Relaxed surfaces of Sc3B8Hf3NHg2Pb (P31m)

Miller indices refer to the conventional cell with roughly a = 5.5 Å, c = 27.6 Å. A slab's termination, or an adsorbate's site, needn't be the most stable one. Unless it was free, the lattice is the bulk crystal's, which may come from another functional.

A (10-12) slab (72 B, 27 Hf, 18 Hg, 9 N, 9 Pb and 27 Sc atoms), relaxed in r2SCAN with the first 56 atoms held:
162
Lattice="5.4823 0 0 0 29.3233 0 0 0 28.2071" pbc="T T F"
Hf 3.655 11.35 11.723
Sc 4.568 26.798 11.992
Hf 0.913 7.554 12.097
B 0 2.847 12.158
B 3.655 2.89 12.174
Pb 2.741 17.707 12.226
B 0 13.01 12.292
B 1.828 13.001 12.289
B 0.913 28.387 12.538
B 2.741 28.386 12.536
Pb 0 23.678 12.597
B 2.741 9.223 12.668
B 4.569 9.173 12.651
Sc 1.827 4.59 12.755
Sc 3.659 14.593 12.825
Hf 4.568 0.716 13.1
N 0 5.782 13.163
Hf 0.914 10.837 13.221
Hg 2.741 20.727 13.26
Sc 1.828 26.285 13.49
Hf 3.655 7.042 13.594
B 2.741 2.334 13.656
B 0.914 2.378 13.67
Pb 0 17.194 13.724
B 2.741 12.499 13.789
B 4.568 12.489 13.786
B 0 27.879 14.035
B 3.657 27.875 14.034
B 1.827 8.661 14.148
B 0 8.71 14.165
Hg 2.741 23.494 14.207
Sc 4.568 4.078 14.252
Sc 0.905 14.078 14.33
Hf 1.829 0.203 14.599
N 2.741 5.27 14.66
Hf 3.655 10.325 14.718
Hg 0 20.214 14.757
Sc 4.568 25.773 14.987
Hf 0.914 6.529 15.091
Hg 2.741 16.316 15.096
B 0 1.82 15.152
B 3.654 1.865 15.168
B 0 11.985 15.286
B 1.828 11.977 15.282
B 0.913 27.363 15.529
B 2.741 27.361 15.53
B 4.569 8.148 15.646
Sc 1.828 3.565 15.75
B 2.741 8.198 15.663
Hg 0 22.981 15.704
Sc 3.659 13.563 15.834
Hg 2.741 19.102 16.049
Hf 4.568 29.014 16.098
N 0 4.755 16.157
Hf 0.914 9.812 16.215
Sc 1.827 25.26 16.484
Pb 0.186 19.366 7.431
Sc 1.844 28.74 7.36
Hf 3.62 9.214 7.73
Pb 2.284 25.699 7.769
Sc 0.885 15.754 7.913
B 1.027 4.381 7.961
B 2.573 4.364 7.958
B 2.858 14.532 8.066
B 4.419 14.519 8.076
B 3.712 0.622 8.18
B 5.427 0.62 8.172
B 0.039 10.673 8.247
Sc 4.479 6.087 8.254
B 1.816 10.649 8.253
Hg 0.076 22.255 8.537
Hf 1.819 2.233 8.597
N 2.784 7.466 8.644
Hf 3.68 12.324 8.668
Pb 2.953 19.116 9.044
Sc 4.56 27.826 8.966
B 5.44 3.887 9.148
B 3.66 3.949 9.186
Hf 0.934 8.611 9.152
B 0.017 14.005 9.297
B 1.794 14.021 9.307
Hg 5.346 25.007 9.455
B 0.908 0.119 9.574
B 2.744 0.117 9.574
B 4.569 10.206 9.704
B 2.748 10.269 9.722
Sc 1.814 5.688 9.775
Sc 3.644 15.758 9.89
Hf 4.566 1.768 10.115
N 5.466 6.812 10.133
Hg 0.34 17.713 10.076
Hf 0.91 11.855 10.2
Hg 2.808 21.918 10.159
Sc 1.805 27.326 10.445
Hf 3.678 8.078 10.618
B 0.92 3.407 10.693
B 2.722 3.368 10.676
B 2.738 13.519 10.784
B 4.558 13.518 10.787
Hg 2.735 24.632 11.032
B 5.479 28.887 11.048
B 3.646 28.892 11.05
Sc 4.559 5.099 11.245
B 1.83 9.68 11.17
B 5.478 9.735 11.195
Sc 0.9 15.107 11.322
Hg 0.072 20.508 11.414
Hf 1.826 1.235 11.614
N 2.74 6.314 11.674
B 2.74 1.328 16.633
B 0.915 1.363 16.644
Hf 3.66 6.011 16.576
B 2.739 11.464 16.791
B 4.576 11.461 16.786
Pb 0.079 16.13 16.928
B 0.001 26.863 17.022
B 3.657 26.86 17.022
B 1.832 7.623 17.122
B 0.001 7.677 17.138
Sc 4.561 3.041 17.23
Pb 2.644 22.275 17.329
Sc 0.927 13.018 17.386
Hf 1.829 28.509 17.522
N 2.749 4.272 17.717
Hf 3.658 9.267 17.661
Hg 0.034 19.26 17.998
B 0.016 0.818 18.122
B 3.644 0.857 18.136
Hf 0.902 5.48 18.14
Sc 4.577 24.787 18.095
B 1.838 10.913 18.284
B 5.48 10.918 18.287
Pb 2.828 15.46 18.548
B 0.933 26.383 18.526
B 2.737 26.396 18.531
B 4.571 7.106 18.6
B 2.747 7.16 18.62
Sc 1.824 2.557 18.87
Sc 3.651 12.427 18.888
N 5.444 3.717 19.092
Hg 5.368 22.083 19.055
Hf 4.568 28.081 19.074
Hf 0.915 8.755 19.16
B 2.697 0.227 19.518
B 0.957 0.253 19.523
Hf 3.693 4.899 19.651
B 2.784 10.281 19.686
B 4.537 10.259 19.669
Hg 2.797 18.637 19.698
Sc 1.845 24.458 19.872
Hg 0.136 14.395 20.026
B 3.707 26.043 19.985
B 5.446 26.042 19.995
B 0.054 6.736 20.096
B 1.818 6.711 20.069
Sc 4.54 1.984 20.224
Sc 0.9 11.585 20.426
N 3.02 3.192 20.462
Hf 1.826 27.56 20.483
Hf 3.674 8.154 20.589
Hg 0.088 17.265 20.58
Hg 2.577 21.535 20.664

A (10-12) slab (72 B, 27 Hf, 18 Hg, 9 N, 9 Pb and 27 Sc atoms), relaxed in r2SCAN with the first 56 atoms held:
162
Lattice="5.4823 0 0 0 29.3233 0 0 0 28.2459" pbc="T T F"
Hg 2.741 21.752 11.762
Sc 1.827 27.31 11.992
Hf 3.655 8.067 12.096
Hg 0 17.853 12.1
B 0.913 3.403 12.173
B 2.741 3.357 12.157
B 2.741 13.523 12.291
B 4.569 13.514 12.287
B 0 28.898 12.535
B 3.654 28.901 12.534
B 0 9.735 12.667
B 1.827 9.686 12.65
Hg 2.741 24.519 12.709
Sc 4.569 5.103 12.754
Sc 0.918 15.1 12.839
Hf 1.827 1.228 13.102
Hg 0 20.64 13.054
N 2.741 6.293 13.162
Hf 3.655 11.35 13.22
Sc 4.568 26.798 13.489
Hf 0.913 7.554 13.593
B 0 2.847 13.655
B 3.655 2.89 13.67
Pb 2.741 17.707 13.723
B 0 13.01 13.788
B 1.828 13.001 13.786
B 0.913 28.387 14.035
B 2.741 28.386 14.032
B 4.569 9.173 14.148
Pb 0 23.678 14.094
B 2.741 9.223 14.165
Sc 1.827 4.59 14.252
Sc 3.659 14.593 14.322
Hf 4.568 0.716 14.597
N 0 5.782 14.66
Hf 0.914 10.837 14.717
Hg 2.741 20.727 14.757
Sc 1.828 26.285 14.986
Hf 3.655 7.042 15.091
B 2.741 2.334 15.152
B 0.914 2.378 15.167
Pb 0 17.194 15.22
B 2.741 12.499 15.286
B 4.568 12.489 15.282
B 0 27.879 15.532
B 3.657 27.875 15.53
B 1.827 8.661 15.645
Sc 4.568 4.078 15.749
B 0 8.71 15.662
Hg 2.741 23.494 15.704
Sc 0.905 14.078 15.826
Hf 1.829 0.203 16.096
N 2.741 5.27 16.157
Hf 3.655 10.325 16.215
Hg 0 20.214 16.254
Sc 4.568 25.773 16.484
Hg 2.867 19.176 7.141
Sc 4.577 29.273 7.385
Hf 0.881 9.729 7.733
B 3.771 4.891 7.962
B 5.316 4.875 7.957
Sc 3.638 16.348 7.974
Hg 5.285 26.432 8.002
B 0.126 15.022 8.051
B 1.688 15.011 8.057
B 0.968 1.143 8.17
B 2.694 1.145 8.159
B 2.787 11.181 8.249
Sc 1.739 6.596 8.256
B 4.561 11.158 8.256
Hg 2.707 22.086 8.289
Hf 4.564 2.741 8.593
N 0.046 7.978 8.646
Hf 0.944 12.832 8.673
Pb 0.102 19.365 8.984
Sc 1.847 28.37 8.981
B 2.7 4.403 9.152
B 0.922 4.467 9.189
Hf 3.68 9.122 9.156
Pb 2.553 25.326 9.224
B 2.767 14.517 9.285
B 4.546 14.527 9.293
B 0.007 0.596 9.568
B 3.652 0.61 9.571
B 1.831 10.719 9.709
B 0.011 10.782 9.727
Sc 4.557 6.2 9.775
Sc 0.924 16.25 9.859
Hg 5.439 22.32 9.991
Hf 1.826 2.277 10.108
N 2.727 7.326 10.134
Hf 3.658 12.37 10.202
Pb 2.883 18.637 10.506
Sc 4.551 27.827 10.485
Hf 0.938 8.59 10.619
B 3.66 3.916 10.691
B 5.465 3.876 10.674
B 0.006 14.034 10.785
B 1.825 14.029 10.787
Hg 5.421 25.034 11.046
B 0.907 0.081 11.053
B 2.742 0.09 11.055
Sc 1.818 5.608 11.244
B 2.738 10.248 11.197
B 4.574 10.193 11.173
Sc 3.658 15.624 11.304
Hf 4.57 1.746 11.611
N 5.481 6.826 11.675
Hf 0.916 11.868 11.737
B 5.481 1.84 16.633
B 3.657 1.875 16.644
Hf 0.919 6.524 16.575
B 0 11.98 16.794
B 1.835 11.976 16.79
Hg 2.864 16.313 16.882
B 0.914 27.368 17.017
B 2.739 27.373 17.02
B 4.573 8.134 17.122
B 2.742 8.188 17.137
Sc 1.82 3.552 17.229
Sc 3.67 13.528 17.395
Hg 5.456 23.017 17.371
Hf 4.569 29.016 17.521
N 0.007 4.783 17.717
Hf 0.917 9.775 17.658
Hg 2.86 19.191 17.762
B 2.758 1.327 18.123
B 0.902 1.367 18.135
Hf 3.643 5.989 18.138
Sc 1.836 25.289 18.088
B 2.736 11.419 18.284
B 4.58 11.422 18.286
B 3.667 26.888 18.526
B 5.476 26.887 18.526
B 1.829 7.617 18.599
B 0.006 7.671 18.62
Pb 0.209 16.068 18.583
Pb 2.696 22.232 18.822
Sc 4.564 3.066 18.87
Sc 0.913 12.946 18.905
N 2.702 4.226 19.091
Hf 1.823 28.587 19.067
Hf 3.655 9.263 19.16
B 5.436 0.733 19.517
B 3.697 0.762 19.522
Hf 0.953 5.406 19.649
B 0.044 10.788 19.682
B 1.793 10.765 19.663
Hg 0.179 19.174 19.711
Sc 4.57 24.96 19.865
B 0.963 26.547 19.985
B 2.697 26.554 20
B 2.794 7.246 20.093
B 4.555 7.222 20.066
Pb 3.108 15.074 20.114
Sc 1.796 2.49 20.223
Sc 3.636 12.099 20.448
N 0.279 3.702 20.461
Hg 5.4 22.061 20.507
Hf 4.562 28.061 20.48
Hf 0.932 8.668 20.587
Hg 2.931 18.161 20.747
